Relaxed point defects in SrPd2 (Fd-3m)

Each is one defect in a periodic cell, named by the atoms that it adds and removes. Nearby atoms may have rearranged, and its site needn't be the most stable one. Unless it was free, the lattice is the bulk crystal's, which may come from another functional.

One interstitial H atom (HPd8Sr4), relaxed in r2SCAN with the lattice free:
13
Lattice="-3.9666 0 3.9666 0 0 7.9332 -7.9332 7.9352 7.9332" pbc="T T T"
Pd -2.029 2 3.874
Pd -2.029 0.049 5.848
Pd -4.002 2 5.848
Pd -4.041 3.944 7.802
Sr -3.015 1.025 8.828
Sr -6.982 4.992 8.828
Sr -4.999 2.995 10.811
Sr -8.965 6.99 10.811
Pd -4.002 0.049 11.808
H -6.982 4.992 12.794
Pd -5.956 3.944 13.82
Pd -8.008 6.041 13.82
Pd -9.923 6.041 15.735
